Relaxed structures from a DFT study of Ga on B's site in free-standing monolayer h-BN

They can include metastable forms and reference structures, such as a clean host or a free molecule. Learned potentials proposed many of the starting structures, and made any amorphous part.

A slab (B80GaN81, charge -2), relaxed in r2SCAN+rVV10:
162
Lattice="22.4948 0 0 -11.2474 19.4811 0 0 0 16" pbc="T T F"
N -1.25 12.265 6.834
N 1.25 12.265 6.837
B 0 12.987 6.833
N 0 14.431 6.837
B -2.498 8.654 6.929
B 0 8.653 6.92
B 2.498 8.654 6.937
N -4.999 10.101 6.927
N -2.499 10.1 6.878
N 0 10.1 6.864
N 2.5 10.1 6.886
N 4.999 10.101 6.939
B -3.75 10.822 6.892
B -1.25 10.821 6.855
B 1.25 10.821 6.859
B 3.75 10.822 6.902
N -3.75 12.266 6.878
N 3.75 12.266 6.887
B -5.002 12.99 6.929
B -2.501 12.988 6.855
B 2.501 12.988 6.861
B 5.002 12.99 6.937
N -2.5 14.431 6.864
N 2.5 14.431 6.868
B -3.753 15.154 6.92
B -1.251 15.153 6.859
B 1.251 15.153 6.861
B 3.753 15.154 6.924
N -1.25 16.595 6.886
N 1.25 16.595 6.887
B -2.503 17.317 6.938
B 0 17.317 6.902
B 2.504 17.317 6.938
N 0 18.759 6.94
B 9.995 -0.001 6.975
B 12.5 -0.001 6.973
N 9.996 1.442 7.01
N 12.499 1.442 7.008
B 11.248 2.162 7.016
N 11.248 3.607 7.034
B 9.995 4.327 7.048
B 12.5 4.327 7.045
N 9.997 5.772 7.046
N 12.498 5.772 7.042
B 8.745 6.492 7.048
B 11.248 6.494 7.042
B 13.75 6.492 7.04
B 16.253 6.489 7.046
N -3.749 7.936 6.968
N -1.249 7.936 6.951
N 1.25 7.936 6.955
N 3.749 7.936 6.978
N 6.248 7.936 7.009
N 8.747 7.937 7.034
N 11.248 7.937 7.042
N 13.748 7.937 7.026
N 16.248 7.935 6.997
B -4.997 8.656 6.962
B 4.997 8.656 6.974
B 7.497 8.659 7.015
B 9.997 8.662 7.044
B 12.498 8.662 7.04
B 14.999 8.659 7.005
N 7.499 10.103 7.007
N 14.996 10.103 6.996
B -6.249 10.825 6.962
B 6.249 10.825 6.973
B 13.746 10.831 7.046
N -6.249 12.266 6.967
N 6.249 12.266 6.977
B -7.5 12.994 7.049
N -4.999 14.431 6.951
N 4.999 14.431 6.957
N -3.75 16.595 6.955
N 3.75 16.595 6.957
N -2.5 18.759 6.979
N 2.5 18.759 6.978
B 7.492 -0.002 7.06
B 15.003 -0.002 7.057
N 7.495 1.442 7.097
N 15 1.442 7.092
B 8.741 2.161 7.058
B 13.754 2.161 7.053
N 8.746 3.606 7.069
N 13.749 3.606 7.063
B 7.491 4.325 7.101
B 15.005 4.324 7.093
N -2.5 5.775 7.101
N 0 5.775 7.114
N 2.5 5.775 7.107
N 4.996 5.769 7.097
N 7.497 5.771 7.069
N 14.999 5.771 7.059
N 17.499 5.769 7.086
B -3.744 6.489 7.05
B -1.247 6.487 7.052
B 1.248 6.487 7.056
B 3.745 6.489 7.06
B 6.243 6.489 7.057
N 9.998 10.103 7.063
N 12.497 10.103 7.058
B 8.749 10.83 7.053
B 11.248 10.832 7.093
N 8.749 12.269 7.092
N 13.746 12.269 7.086
B 7.5 12.993 7.057
N -7.496 14.428 7.1
N 7.496 14.428 7.105
B -6.253 15.157 7.052
B 6.253 15.157 7.056
N -6.246 16.593 7.113
N 6.246 16.593 7.115
B -5.005 17.318 7.056
B 5.006 17.318 7.057
N -4.996 18.759 7.107
N 4.996 18.759 7.105
B 6.234 2.159 7.191
B 16.261 2.158 7.185
N 6.247 3.606 7.169
N 16.249 3.606 7.16
B 4.987 4.32 7.191
B 17.509 4.319 7.182
N 11.248 12.268 7.16
B 10 13.003 7.185
B 12.495 13.003 7.182
N 4.997 1.442 7.308
N 17.498 1.442 7.303
N 3.748 3.606 7.308
N 18.747 3.606 7.301
B -2.493 4.327 7.259
B 0 4.327 7.301
B 2.494 4.327 7.265
N 9.998 14.432 7.303
N 12.497 14.432 7.301
B -8.746 15.158 7.259
B 8.747 15.158 7.261
B -7.5 17.318 7.301
B 7.501 17.318 7.301
B -6.253 19.477 7.264
B 6.253 19.477 7.262
B 18.768 2.152 7.446
N -1.258 3.628 7.385
N 1.258 3.628 7.387
B 11.248 15.177 7.445
N -8.734 16.577 7.384
N 8.734 16.578 7.385
N -7.476 18.756 7.387
N 7.477 18.756 7.385
B 3.727 2.152 7.451
N 2.509 1.448 7.717
N 19.986 1.448 7.714
N 11.248 16.583 7.714
B -1.233 2.199 7.752
B 1.233 2.199 7.754
B -9.959 17.313 7.751
B 9.959 17.314 7.751
B -8.726 19.449 7.753
B 8.727 19.449 7.752
N 0 1.626 8.1
N -9.839 18.667 8.099
N 9.839 18.668 8.098
Ga 0 -0.001 9.167

A slab (B80GaN81, charge -2, net moment 2 μB), relaxed in r2SCAN+rVV10:
162
Lattice="22.4948 0 0 -11.2474 19.4811 0 0 0 16" pbc="T T F"
N 0 10.1 6.944
B -1.25 10.821 6.936
B 1.25 10.821 6.937
N -1.25 12.266 6.915
N 1.25 12.266 6.916
B -2.501 12.988 6.934
B 0 12.987 6.912
B 2.501 12.988 6.936
N -2.5 14.431 6.941
N 0 14.431 6.915
N 2.5 14.431 6.942
B -1.251 15.153 6.935
B 1.251 15.153 6.935
B 9.996 0 7.039
B 12.499 0 7.039
N -3.749 7.936 7.046
N -1.25 7.936 7.029
N 1.25 7.936 7.03
N 3.75 7.936 7.047
B -4.998 8.657 7.038
B -2.499 8.655 7.008
B 0 8.655 6.998
B 2.499 8.656 7.009
B 4.998 8.657 7.04
N -4.999 10.101 7.005
N -2.5 10.1 6.959
N 2.5 10.1 6.961
N 4.999 10.101 7.007
B -6.249 10.824 7.036
B -3.749 10.822 6.971
B 3.75 10.822 6.973
B 6.249 10.824 7.038
N -6.249 12.266 7.042
N -3.75 12.266 6.958
N 3.75 12.266 6.959
N 6.249 12.266 7.044
B -5.001 12.989 7.005
B 5.001 12.989 7.006
N -4.999 14.431 7.024
N 5 14.431 7.026
B -3.752 15.154 6.994
B 3.752 15.154 6.995
N -3.75 16.595 7.026
N -1.25 16.596 6.959
N 1.25 16.596 6.959
N 3.75 16.595 7.027
B -2.502 17.317 7.007
B 0 17.317 6.972
B 2.502 17.317 7.007
N -2.499 18.76 7.045
N 0 18.76 7.007
N 2.5 18.76 7.045
B 7.495 -0.001 7.123
B 15 -0.001 7.123
N 9.996 1.443 7.072
N 12.499 1.443 7.072
B 8.743 2.163 7.118
B 11.248 2.163 7.078
B 13.752 2.163 7.118
N 8.746 3.607 7.128
N 11.248 3.607 7.096
N 13.749 3.607 7.128
B 9.996 4.328 7.108
B 12.499 4.328 7.108
N 7.497 5.771 7.128
N 9.997 5.772 7.107
N 12.498 5.772 7.107
N 14.998 5.771 7.127
B -3.747 6.491 7.124
B -1.249 6.49 7.128
B 1.249 6.49 7.128
B 3.747 6.491 7.125
B 6.244 6.49 7.118
B 8.746 6.493 7.108
B 11.248 6.494 7.104
B 13.749 6.493 7.107
B 16.251 6.49 7.117
N 6.248 7.935 7.072
N 8.748 7.937 7.095
N 11.248 7.937 7.105
N 13.747 7.937 7.094
N 16.247 7.935 7.071
B 7.497 8.659 7.077
B 9.997 8.66 7.106
B 12.498 8.66 7.106
B 14.998 8.659 7.076
N 7.499 10.102 7.07
N 9.998 10.103 7.125
N 12.497 10.103 7.124
N 14.996 10.102 7.069
B 8.749 10.828 7.115
B 13.746 10.828 7.113
B -7.499 12.99 7.118
B 7.499 12.99 7.12
B -6.251 15.155 7.121
B 6.251 15.155 7.123
B -5.002 17.317 7.123
B 5.002 17.317 7.124
N 7.495 1.443 7.158
N 15 1.443 7.158
N 6.247 3.607 7.227
N 16.248 3.607 7.227
B 7.493 4.326 7.16
B 15.002 4.326 7.159
N -2.501 5.776 7.175
N 0 5.775 7.188
N 2.501 5.776 7.175
N 4.997 5.769 7.159
N 17.498 5.769 7.159
B 11.248 10.829 7.155
N 8.75 12.269 7.154
N 11.248 12.268 7.222
N 13.745 12.269 7.153
B 10 12.998 7.246
B 12.495 12.998 7.245
N -7.496 14.427 7.168
N 7.496 14.427 7.169
N -6.246 16.593 7.182
N 6.246 16.593 7.183
N -4.995 18.759 7.171
N 4.995 18.759 7.172
B 6.238 2.161 7.251
B 16.257 2.161 7.251
B -2.498 4.333 7.331
B 2.498 4.333 7.33
B 4.99 4.322 7.252
B 17.505 4.322 7.252
B -8.744 15.151 7.323
B 8.744 15.151 7.324
B -6.246 19.478 7.327
B 6.246 19.478 7.328
N 4.997 1.443 7.371
N 17.498 1.443 7.371
N 3.748 3.606 7.372
N 18.747 3.606 7.373
B 0 4.333 7.374
N 9.999 14.432 7.366
N 12.496 14.432 7.365
B -7.495 17.315 7.367
B 7.495 17.315 7.369
B 3.733 2.155 7.513
B 18.762 2.155 7.514
N -1.259 3.632 7.46
N 1.26 3.632 7.459
B 11.248 15.17 7.508
N -8.732 16.574 7.451
N 8.732 16.574 7.453
N -7.472 18.756 7.455
N 7.473 18.756 7.456
N 2.509 1.448 7.788
N 19.986 1.448 7.79
B -1.243 2.214 7.831
B 1.244 2.214 7.83
N 11.247 16.584 7.784
B -9.952 17.296 7.823
B 9.951 17.297 7.825
B -8.708 19.45 7.826
B 8.708 19.45 7.828
N 0 1.653 8.188
N -9.816 18.654 8.183
N 9.816 18.654 8.185
Ga -11.247 19.479 9.088

A slab (B80GaN81, charge -2), relaxed in HSE06:
162
Lattice="22.4557 0 0 -11.2278 19.4472 0 0 0 16" pbc="T T F"
N -1.248 12.244 6.838
N 1.248 12.244 6.837
B 0 12.965 6.835
N 0 14.406 6.838
B -2.494 8.639 6.935
B 0 8.639 6.923
B 2.494 8.639 6.935
N -4.99 10.084 6.934
N -2.495 10.083 6.884
N 0 10.083 6.866
N 2.495 10.083 6.884
N 4.99 10.084 6.933
B -3.743 10.804 6.899
B -1.248 10.802 6.86
B 1.248 10.802 6.86
B 3.743 10.803 6.898
N -3.743 12.245 6.885
N 3.743 12.245 6.884
B -4.993 12.968 6.937
B -2.497 12.965 6.861
B 2.497 12.965 6.859
B 4.993 12.968 6.935
N -2.496 14.406 6.868
N 2.496 14.406 6.866
B -3.746 15.128 6.925
B -1.249 15.127 6.861
B 1.249 15.127 6.86
B 3.747 15.128 6.923
N -1.248 16.566 6.886
N 1.248 16.567 6.884
B -2.499 17.287 6.937
B 0 17.287 6.899
B 2.499 17.287 6.935
N 0 18.727 6.935
B 9.978 -0.001 6.969
B 12.478 -0.001 6.968
N 9.979 1.44 7.002
N 12.477 1.44 7.001
B 8.726 2.158 7.05
B 11.228 2.159 7.008
B 13.73 2.158 7.048
N 11.228 3.6 7.026
B 9.978 4.319 7.039
B 12.478 4.319 7.038
N 9.98 5.762 7.037
N 12.476 5.762 7.036
B 6.232 6.478 7.049
B 8.73 6.481 7.038
B 11.228 6.482 7.035
B 13.726 6.481 7.038
B 16.224 6.478 7.048
N -3.742 7.923 6.974
N -1.247 7.922 6.955
N 1.247 7.922 6.956
N 3.743 7.923 6.974
N 6.237 7.922 7.001
N 8.732 7.923 7.025
N 11.228 7.924 7.036
N 13.724 7.923 7.025
N 16.219 7.922 7.001
B -4.989 8.641 6.968
B 4.989 8.641 6.968
B 7.484 8.644 7.007
B 9.98 8.646 7.038
B 12.476 8.646 7.038
B 14.972 8.644 7.008
N 7.486 10.085 7.001
N 14.97 10.085 7.001
B -6.238 10.806 6.969
B 6.239 10.806 6.967
B 8.734 10.811 7.048
B 13.722 10.811 7.049
N -6.238 12.245 6.975
N 6.238 12.245 6.973
N -4.99 14.406 6.957
N 4.991 14.406 6.955
N -3.743 16.566 6.958
N 3.743 16.566 6.955
N -2.495 18.727 6.976
N 2.496 18.727 6.974
B 7.48 -0.002 7.057
B 14.976 -0.002 7.054
N 7.481 1.44 7.091
N 14.974 1.44 7.089
N 8.731 3.6 7.059
N 13.725 3.6 7.058
B 7.478 4.317 7.092
B 14.978 4.317 7.09
N -2.496 5.765 7.105
N 0 5.765 7.117
N 2.496 5.765 7.106
N 4.988 5.759 7.09
N 7.483 5.761 7.059
N 14.972 5.761 7.057
N 17.468 5.759 7.089
B -3.739 6.478 7.054
B -1.246 6.476 7.057
B 1.246 6.476 7.057
B 3.739 6.478 7.055
N 9.981 10.086 7.058
N 12.475 10.086 7.058
B 11.228 10.812 7.091
N 8.734 12.248 7.089
N 13.722 12.248 7.09
B -7.487 12.97 7.056
B 7.487 12.97 7.054
N -7.483 14.403 7.107
N 7.483 14.403 7.104
B -6.242 15.13 7.059
B 6.242 15.13 7.056
N -6.235 16.564 7.119
N 6.235 16.564 7.116
B -4.996 17.287 7.059
B 4.996 17.288 7.056
N -4.987 18.726 7.107
N 4.987 18.726 7.104
B 6.224 2.155 7.185
B 16.232 2.155 7.183
N 6.235 3.6 7.16
N 16.22 3.6 7.158
B 4.978 4.312 7.185
B 17.477 4.312 7.183
N 11.228 12.247 7.159
B 9.982 12.979 7.183
B 12.473 12.979 7.184
N 4.988 1.44 7.305
N 17.468 1.44 7.302
N 3.741 3.6 7.304
N 18.715 3.6 7.302
B -2.49 4.321 7.262
B 0 4.32 7.304
B 2.49 4.321 7.264
N 9.981 14.407 7.303
N 12.475 14.407 7.304
B -8.731 15.13 7.264
B 8.731 15.13 7.262
B -7.486 17.287 7.306
B 7.487 17.287 7.303
B -6.241 19.443 7.265
B 6.241 19.443 7.261
B 3.721 2.148 7.448
B 18.735 2.148 7.445
N -1.256 3.623 7.388
N 1.256 3.623 7.389
B 11.228 15.151 7.447
N -8.718 16.548 7.39
N 8.718 16.548 7.388
N -7.462 18.723 7.391
N 7.462 18.723 7.388
N 2.504 1.445 7.716
N 19.952 1.445 7.714
N 11.228 16.556 7.715
B -1.232 2.198 7.755
B 1.231 2.198 7.756
B -9.94 17.281 7.756
B 9.94 17.281 7.756
B -8.708 19.414 7.757
B 8.708 19.414 7.755
N 0 1.63 8.11
N -9.816 18.632 8.11
N 9.816 18.632 8.11
Ga 0 0 9.165

A slab (B80GaN81), relaxed in HSE06:
162
Lattice="22.4557 0 0 -11.2278 19.4472 0 0 0 16" pbc="T T F"
B -2.496 8.644 7.25
B 0 8.644 7.245
N -4.991 10.083 7.24
N -2.496 10.083 7.199
N 0 10.083 7.187
N 2.496 10.083 7.201
N 4.991 10.083 7.242
B -3.744 10.803 7.209
B -1.248 10.804 7.177
B 1.248 10.804 7.178
B 3.744 10.803 7.211
N -3.743 12.244 7.2
N -1.248 12.244 7.157
N 1.248 12.244 7.158
N 3.743 12.244 7.201
B -2.496 12.965 7.178
B 0 12.965 7.154
B 2.496 12.965 7.179
N -2.495 14.405 7.188
N 0 14.406 7.158
N 2.495 14.405 7.189
B -3.742 15.125 7.246
B -1.248 15.126 7.179
B 1.248 15.126 7.179
B 3.742 15.125 7.247
N -1.247 16.567 7.202
N 1.247 16.567 7.202
B 0 17.288 7.212
N 0 18.728 7.243
B 9.981 0.001 7.275
B 12.474 0.001 7.275
N 9.98 1.442 7.304
N 12.476 1.442 7.304
B 8.731 2.161 7.35
B 11.228 2.162 7.307
B 13.724 2.161 7.35
N 11.228 3.602 7.323
B 9.98 4.322 7.334
B 12.476 4.322 7.334
N 9.98 5.762 7.332
N 12.475 5.762 7.332
B 6.237 6.481 7.349
B 8.733 6.482 7.334
B 11.228 6.482 7.329
B 13.723 6.482 7.334
B 16.218 6.481 7.348
N -3.745 7.925 7.284
N -1.248 7.925 7.279
N 1.248 7.925 7.279
N 3.745 7.925 7.285
N 6.238 7.922 7.303
N 8.733 7.923 7.322
N 11.228 7.923 7.332
N 13.722 7.923 7.322
N 16.217 7.922 7.302
B -4.992 8.643 7.272
B 2.496 8.644 7.251
B 4.992 8.643 7.273
B 7.486 8.643 7.306
B 9.981 8.643 7.334
B 12.475 8.643 7.334
B 14.97 8.643 7.306
N 7.487 10.084 7.303
N 14.969 10.084 7.302
B -6.238 10.802 7.273
B 6.238 10.802 7.274
B 8.734 10.805 7.349
B 13.722 10.805 7.349
N -6.237 12.242 7.285
N 6.237 12.242 7.286
B -4.99 12.963 7.251
B 4.99 12.963 7.252
N -4.989 14.404 7.28
N 4.989 14.404 7.281
N -3.741 16.566 7.281
N 3.741 16.566 7.282
B -2.494 17.287 7.252
B 2.494 17.287 7.253
N -2.492 18.728 7.287
N 2.492 18.728 7.287
B 7.491 0.001 7.368
B 14.964 0.001 7.369
N 7.484 1.442 7.397
N 14.972 1.442 7.398
N 8.732 3.602 7.356
N 13.723 3.602 7.357
B 7.484 4.321 7.388
B 14.971 4.321 7.388
N -2.501 5.773 7.43
N 2.501 5.773 7.431
N 4.99 5.76 7.396
N 7.485 5.761 7.356
N 14.97 5.761 7.356
N 17.465 5.76 7.396
B -3.747 6.487 7.366
B -1.25 6.488 7.387
B 1.25 6.488 7.387
B 3.747 6.487 7.367
N 9.981 10.084 7.356
N 12.475 10.084 7.356
B 11.228 10.805 7.388
N 8.735 12.245 7.397
N 13.721 12.245 7.397
B -7.483 12.959 7.367
B 7.483 12.959 7.368
N -7.479 14.395 7.432
N 7.479 14.395 7.433
B -6.234 15.121 7.388
B 6.234 15.121 7.389
B -4.984 17.285 7.389
B 4.984 17.285 7.39
N -4.978 18.726 7.432
N 4.978 18.726 7.433
B 6.235 2.161 7.491
B 16.22 2.161 7.492
N 6.238 3.601 7.461
N 16.218 3.601 7.461
B 4.989 4.319 7.49
B 17.466 4.319 7.491
N 0 5.773 7.462
N 11.228 12.244 7.462
B 9.982 12.967 7.492
B 12.474 12.967 7.491
N -6.228 16.561 7.463
N 6.228 16.561 7.464
B 5.015 0 7.598
B 17.44 0 7.599
N 4.991 1.442 7.626
N 17.464 1.442 7.627
N 3.745 3.602 7.625
N 18.711 3.602 7.626
B -2.507 4.344 7.598
B 2.507 4.344 7.598
N 9.981 14.403 7.627
N 12.475 14.403 7.627
B -8.72 15.104 7.599
B 8.72 15.104 7.6
B 0 4.348 7.671
B -7.462 17.273 7.672
B 7.462 17.273 7.673
B 3.74 2.159 7.77
B 18.715 2.159 7.771
N -1.266 3.649 7.763
N 1.265 3.649 7.763
B 11.228 15.128 7.771
N -8.701 16.527 7.765
N 8.701 16.527 7.765
N -7.435 18.719 7.764
N 7.435 18.719 7.765
N 2.506 1.447 8.068
N 19.95 1.447 8.069
B -1.273 2.258 8.132
B 1.273 2.258 8.132
N 11.228 16.554 8.07
B -9.909 17.216 8.133
B 9.909 17.216 8.133
B -8.636 19.42 8.132
B 8.636 19.42 8.133
N 0 1.735 8.52
N -9.726 18.58 8.52
N 9.726 18.58 8.52
Ga 0 0 8.846

A slab (B80GaN81, charge -1, net moment 1 μB), relaxed in HSE06:
162
Lattice="22.4557 0 0 -11.2278 19.4472 0 0 0 16" pbc="T T F"
N 0 10.083 6.935
B -1.248 10.802 6.928
B 1.248 10.802 6.927
N -1.248 12.244 6.905
N 1.248 12.244 6.904
B -2.497 12.965 6.928
B 0 12.965 6.901
B 2.497 12.965 6.927
N -2.496 14.406 6.936
N 0 14.406 6.905
N 2.496 14.406 6.935
B -1.249 15.127 6.929
B 1.249 15.127 6.928
B 9.979 0 7.046
B 12.477 0 7.046
N -3.743 7.923 7.049
N -1.248 7.922 7.026
N 1.248 7.922 7.025
N 3.743 7.923 7.047
B -4.989 8.642 7.045
B -2.494 8.64 7.006
B 0 8.64 6.992
B 2.494 8.64 7.005
B 4.989 8.642 7.043
N -4.991 10.083 7.01
N -2.496 10.083 6.955
N 2.496 10.083 6.953
N 4.991 10.083 7.007
B -6.238 10.805 7.045
B -3.743 10.804 6.97
B 3.743 10.804 6.968
B 6.238 10.805 7.043
N -6.238 12.244 7.05
N -3.744 12.245 6.955
N 3.744 12.245 6.954
N 6.238 12.244 7.048
B -4.992 12.967 7.008
B 4.992 12.967 7.006
N -4.991 14.406 7.028
N 4.991 14.406 7.027
B -3.746 15.127 6.994
B 3.746 15.127 6.993
N -3.743 16.567 7.028
N -1.248 16.567 6.956
N 1.248 16.567 6.956
N 3.743 16.567 7.027
B -2.498 17.287 7.008
B 0 17.287 6.971
B 2.498 17.287 7.008
N 0 18.727 7.011
N 2.495 18.727 7.05
B 7.482 -0.001 7.13
B 14.974 -0.001 7.13
N 9.979 1.441 7.084
N 12.477 1.441 7.084
B 8.727 2.159 7.131
B 11.228 2.159 7.092
B 13.728 2.159 7.131
N 8.731 3.601 7.145
N 11.228 3.601 7.115
N 13.724 3.601 7.146
B 9.978 4.32 7.127
B 12.477 4.32 7.128
N 7.484 5.761 7.144
N 9.98 5.762 7.128
N 12.476 5.762 7.129
N 14.972 5.761 7.145
B -3.74 6.48 7.129
B -1.247 6.479 7.127
B 1.247 6.479 7.126
B 3.74 6.48 7.128
B 6.233 6.479 7.129
B 8.73 6.482 7.126
B 11.228 6.482 7.126
B 13.725 6.482 7.128
B 16.222 6.479 7.131
N 6.237 7.922 7.081
N 8.732 7.923 7.113
N 11.228 7.923 7.128
N 13.723 7.923 7.114
N 16.219 7.922 7.083
B 7.484 8.644 7.09
B 9.98 8.646 7.127
B 12.476 8.646 7.127
B 14.972 8.644 7.092
N 7.486 10.085 7.081
N 9.981 10.085 7.144
N 12.475 10.085 7.145
N 14.97 10.085 7.083
B 8.734 10.81 7.129
B 13.722 10.81 7.131
B -7.486 12.968 7.13
B 7.486 12.968 7.129
B -6.24 15.128 7.129
B 6.24 15.128 7.128
B -4.994 17.287 7.129
B 4.994 17.287 7.128
N -2.495 18.727 7.05
N 7.482 1.44 7.169
N 14.974 1.44 7.169
N 6.236 3.6 7.239
N 16.22 3.6 7.24
B 7.48 4.318 7.174
B 14.976 4.318 7.176
N -2.497 5.766 7.177
N 0 5.766 7.187
N 2.497 5.766 7.176
N 4.988 5.759 7.167
N 17.467 5.759 7.169
B 11.228 10.81 7.175
N 8.734 12.248 7.168
N 11.228 12.246 7.24
N 13.722 12.248 7.169
N -7.483 14.402 7.178
N 7.483 14.402 7.177
N -6.234 16.564 7.189
N 6.235 16.564 7.189
N -4.986 18.727 7.178
N 4.986 18.727 7.178
B 6.227 2.157 7.26
B 16.229 2.157 7.261
B -2.494 4.325 7.333
B 2.494 4.325 7.333
B 4.981 4.314 7.26
B 17.474 4.314 7.261
B 9.982 12.976 7.26
B 12.474 12.976 7.261
B -8.729 15.125 7.334
B 8.729 15.125 7.334
B -6.235 19.444 7.334
B 6.235 19.444 7.334
N 4.989 1.44 7.377
N 17.467 1.44 7.378
N 3.742 3.6 7.376
N 18.714 3.6 7.378
B 0 4.325 7.375
N 9.981 14.407 7.378
N 12.475 14.407 7.378
B -7.482 17.285 7.376
B 7.482 17.285 7.376
B 3.726 2.151 7.517
B 18.73 2.151 7.517
N -1.257 3.626 7.462
N 1.257 3.626 7.461
B 11.228 15.145 7.517
N -8.716 16.545 7.462
N 8.716 16.545 7.462
N -7.459 18.723 7.462
N 7.459 18.723 7.462
N 2.504 1.446 7.789
N 19.952 1.446 7.79
B -1.241 2.211 7.832
B 1.241 2.211 7.831
N 11.228 16.556 7.79
B -9.933 17.267 7.832
B 9.933 17.267 7.832
B -8.692 19.416 7.832
B 8.692 19.416 7.832
N 0 1.654 8.195
N -9.796 18.621 8.195
N 9.796 18.62 8.196
Ga 0 0 9.099

A slab (B80GaN81), relaxed in rev-vdW-DF2:
162
Lattice="22.5838 0 0 -11.2919 19.5581 0 0 0 16" pbc="T T F"
N 0 10.14 7.148
B -1.255 10.865 7.135
B 1.255 10.865 7.135
N -1.255 12.314 7.109
N 1.255 12.314 7.109
B -2.51 13.039 7.136
B 0 13.039 7.104
B 2.51 13.039 7.136
N 0 14.488 7.11
B -1.255 15.213 7.136
B 1.255 15.213 7.136
B 10.038 0.001 7.237
B 12.546 0.001 7.237
B -5.02 8.692 7.236
B -2.51 8.693 7.223
B 0 8.693 7.221
B 2.51 8.693 7.223
B 5.02 8.692 7.236
N -5.02 10.141 7.201
N -2.51 10.14 7.161
N 2.51 10.14 7.161
N 5.02 10.141 7.202
B -6.274 10.864 7.237
B -3.765 10.865 7.17
B 3.765 10.865 7.17
B 6.274 10.864 7.237
N -3.765 12.314 7.162
N 3.765 12.314 7.162
B -5.019 13.038 7.225
B 5.019 13.038 7.225
N -2.51 14.488 7.15
N 2.51 14.488 7.15
B -3.764 15.212 7.224
B 3.764 15.212 7.224
N -1.255 16.662 7.163
N 1.255 16.662 7.163
B -2.509 17.386 7.225
B 0 17.386 7.171
B 2.509 17.386 7.225
N 0 18.835 7.203
N 10.036 1.45 7.26
N 12.548 1.45 7.26
B 8.781 2.174 7.312
B 11.292 2.174 7.256
B 13.803 2.174 7.312
N 8.782 3.622 7.309
N 11.292 3.622 7.261
N 13.802 3.622 7.309
B 10.037 4.346 7.273
B 12.547 4.346 7.273
N 7.528 5.794 7.309
N 10.037 5.795 7.263
N 12.547 5.795 7.263
N 15.056 5.794 7.308
B 6.273 6.517 7.312
B 8.782 6.519 7.273
B 11.292 6.519 7.257
B 13.802 6.519 7.273
B 16.311 6.517 7.312
N -3.766 7.969 7.259
N -1.255 7.969 7.263
N 1.255 7.969 7.263
N 3.766 7.969 7.259
N 6.274 7.967 7.259
N 8.783 7.968 7.261
N 11.292 7.968 7.263
N 13.801 7.968 7.261
N 16.31 7.967 7.259
B 7.529 8.692 7.256
B 10.038 8.693 7.273
B 12.546 8.693 7.273
B 15.055 8.692 7.256
N 7.53 10.142 7.26
N 10.038 10.142 7.31
N 12.546 10.142 7.31
N 15.054 10.142 7.26
B 8.784 10.867 7.313
B 13.8 10.867 7.313
N -6.273 12.312 7.26
N 6.273 12.312 7.261
N -5.018 14.486 7.266
N 5.018 14.486 7.266
N -3.763 16.661 7.266
N 3.763 16.661 7.266
N -2.507 18.835 7.26
N 2.507 18.835 7.26
B 7.534 0.001 7.355
B 15.05 0.001 7.355
N 7.526 1.45 7.379
N 15.058 1.45 7.379
N 6.274 3.622 7.446
N 16.31 3.622 7.446
B 7.527 4.346 7.351
B 15.057 4.346 7.351
N -2.515 5.806 7.435
N 2.515 5.806 7.435
N 5.019 5.793 7.378
N 17.565 5.793 7.378
B -3.768 6.524 7.353
B -1.257 6.525 7.388
B 1.257 6.525 7.388
B 3.768 6.524 7.354
B 11.292 10.867 7.352
N 8.785 12.315 7.381
N 11.292 12.314 7.448
N 13.799 12.315 7.381
B -7.526 13.033 7.356
B 7.526 13.033 7.356
N -7.521 14.477 7.438
N 7.521 14.477 7.438
B -6.269 15.207 7.391
B 6.269 15.207 7.391
B -5.012 17.384 7.391
B 5.012 17.384 7.391
N -5.006 18.833 7.437
N 5.006 18.833 7.438
B 6.271 2.174 7.485
B 16.312 2.174 7.485
B 5.018 4.344 7.485
B 17.566 4.344 7.485
N 0 5.807 7.475
B 10.039 13.04 7.487
B 12.545 13.04 7.487
N -6.263 16.655 7.478
N 6.263 16.655 7.478
B 5.045 0 7.616
B 17.539 0 7.616
N 5.022 1.451 7.64
N 17.562 1.451 7.64
N 3.767 3.624 7.639
N 18.816 3.624 7.639
B -2.522 4.369 7.615
B 2.522 4.369 7.615
N 10.037 14.484 7.642
N 12.546 14.484 7.642
B -8.769 15.189 7.617
B 8.769 15.189 7.617
B 0 4.374 7.696
B -7.504 17.371 7.698
B 7.503 17.371 7.698
B 3.764 2.173 7.791
B 18.82 2.173 7.791
N -1.273 3.671 7.793
N 1.273 3.671 7.793
B 11.292 15.212 7.793
N -8.749 16.62 7.795
N 8.749 16.62 7.795
N -7.476 18.825 7.794
N 7.476 18.825 7.794
N 2.523 1.457 8.099
N 20.06 1.457 8.1
N 11.292 16.644 8.1
B -1.283 2.272 8.164
B 1.283 2.272 8.164
B -9.966 17.312 8.164
B 9.966 17.312 8.165
B -8.683 19.533 8.163
B 8.683 19.533 8.164
N 0 1.745 8.546
N -9.782 18.687 8.543
N 9.781 18.686 8.545
Ga 0 0 8.896
